Relaxed surfaces of GeTeAl2 (P-4m2)

Miller indices refer to the conventional cell with roughly a = 4.2 Å, c = 6.0 Å. A slab's termination, or an adsorbate's site, needn't be the most stable one. Unless it was free, the lattice is the bulk crystal's, which may come from another functional.

A (112) slab (14 Al, 7 Ge and 7 Te atoms), relaxed in r2SCAN:
28
Lattice="5.9763 0 0 0 8.4597 0 0 0 27.2943" pbc="T T F"
Ge 3.18 6.229 6.903
Te 2.988 2.107 7.191
Al 2.011 8.157 7.774
Al 1.734 4.477 7.871
Al 4.337 6.161 9.107
Ge 5.859 4.249 9.432
Te 5.879 8.44 9.423
Al 4.378 2.289 9.515
Al 1.41 4.073 11.37
Ge 2.915 2.119 11.5
Te 2.924 6.354 11.523
Al 1.416 0.173 11.725
Al 4.39 1.96 13.466
Ge 5.881 0.016 13.647
Te 5.893 4.246 13.647
Al 4.39 6.532 13.828
Al 1.416 8.318 15.569
Te 2.924 2.138 15.772
Ge 2.915 6.373 15.794
Al 1.41 4.419 15.924
Al 4.378 6.202 17.78
Te 5.879 0.051 17.871
Ge 5.859 4.243 17.863
Al 4.337 2.33 18.187
Al 1.734 4.014 19.423
Al 2.011 0.334 19.52
Te 2.988 6.384 20.103
Ge 3.18 2.263 20.391

A (001) slab (12 Al, 6 Ge and 6 Te atoms), relaxed in r2SCAN:
24
Lattice="5.9763 0 0 0 5.9763 0 0 0 32.2225" pbc="T T F"
Te 2.988 0 7.016
Al 4.192 1.204 8.946
Al 1.784 4.772 8.946
Ge 0 0 10.111
Ge 2.988 2.988 10.111
Al 1.469 1.519 11.377
Al 4.508 4.457 11.377
Te 2.988 0 13.107
Te 0 2.988 13.132
Al 4.47 1.481 14.858
Al 1.507 4.495 14.858
Ge 0 0 16.111
Ge 2.988 2.988 16.111
Al 1.481 1.507 17.364
Al 4.495 4.47 17.364
Te 2.988 0 19.09
Te 0 2.988 19.115
Al 4.457 1.469 20.846
Al 1.519 4.508 20.846
Ge 0 0 22.112
Ge 2.988 2.988 22.112
Al 1.204 1.784 23.277
Al 4.772 4.192 23.277
Te 0 2.988 25.206

A (100) slab (16 Al, 8 Ge and 8 Te atoms), relaxed in r2SCAN:
32
Lattice="7.3286 0 0 2.4551 6.9051 0 0 0 31.1635" pbc="T T F"
Te 8.202 3.359 6.721
Al 2.59 4.572 8.15
Al 6.958 2.482 8.82
Ge 4.725 3.654 9.133
Ge 9.769 6.891 9.134
Al 4.608 5.996 9.774
Te 8.374 3.482 11.197
Al 3.764 3.002 11.333
Al 8.832 6.205 11.334
Te 3.788 0.246 11.501
Al 7.054 2.551 13.39
Ge 7.316 0.104 13.465
Ge 4.836 3.618 13.464
Al 4.713 6.071 13.55
Te 8.525 3.589 15.488
Al 3.838 2.867 15.581
Al 8.729 6.32 15.582
Te 3.633 0.136 15.676
Al 7.15 2.619 17.614
Ge 7.273 0.165 17.7
Ge 4.879 3.557 17.699
Al 4.617 6.003 17.773
Te 1.351 3.698 19.663
Al 3.94 2.752 19.83
Al 8.656 6.455 19.831
Te 3.482 0.03 19.967
Al 7.045 2.544 21.39
Ge 7.162 0.201 22.03
Ge 4.877 3.439 22.029
Al 4.521 5.935 22.343
Al 5.027 1.119 23.014
Te 5.765 6.811 24.443

A (113) slab (28 Al, 14 Ge and 14 Te atoms), relaxed in r2SCAN with the first 22 atoms held:
56
Lattice="11.1866 0 0 -3.1928 11.5183 0 0 0 25.8777" pbc="T T F"
Al 7.335 0.483 11.067
Al 5.739 6.242 11.067
Ge 8.006 5.32 11.279
Ge 6.409 11.079 11.279
Al -0.116 1.518 11.491
Al -1.712 7.277 11.491
Te 2.413 0.669 12.109
Te 0.816 6.428 12.109
Al 4.143 2.699 12.727
Al 2.546 8.458 12.727
Ge 6.409 1.777 12.939
Ge 4.813 7.536 12.939
Al 7.878 3.734 13.151
Al 6.282 9.493 13.151
Te -0.78 2.885 13.769
Te -2.377 8.644 13.769
Al 0.95 4.915 14.387
Al -0.647 10.674 14.387
Ge 3.217 3.992 14.599
Ge 1.62 9.752 14.599
Al 6.282 0.191 14.81
Al 4.685 5.95 14.81
Te 7.157 11.218 7.011
Ge 3.23 0.599 7.574
Ge 1.678 6.374 7.554
Al 0.903 1.275 8.085
Al -0.108 7.714 8.433
Te 7.176 1.838 8.678
Te 5.65 7.615 8.697
Al 4.542 2.171 8.828
Al 3.053 7.949 8.79
Al 7.144 9.876 9.228
Ge 0.02 3.079 9.539
Al 8.837 3.647 9.724
Al 1.407 5.122 9.741
Ge -1.74 8.937 9.671
Al -0.17 10.889 9.706
Te 2.381 9.963 10.441
Te 3.943 4.233 10.465
Te 7.257 5.149 15.395
Te 5.649 10.876 15.455
Al 10.555 1.436 16.137
Al 3.34 2.132 16.154
Ge 0.132 6.367 16.196
Al 8.973 7.244 16.171
Ge 1.616 0.413 16.347
Al 1.638 8.34 16.649
Al 7.733 3.092 17.033
Al 6.172 8.779 17.102
Te 5.699 1.424 17.217
Te 4.074 7.176 17.172
Al -0.64 4.477 17.432
Al -1.391 9.932 17.801
Ge 9.681 2.417 18.31
Ge 8.153 8.149 18.313
Te 0.924 9.503 18.856
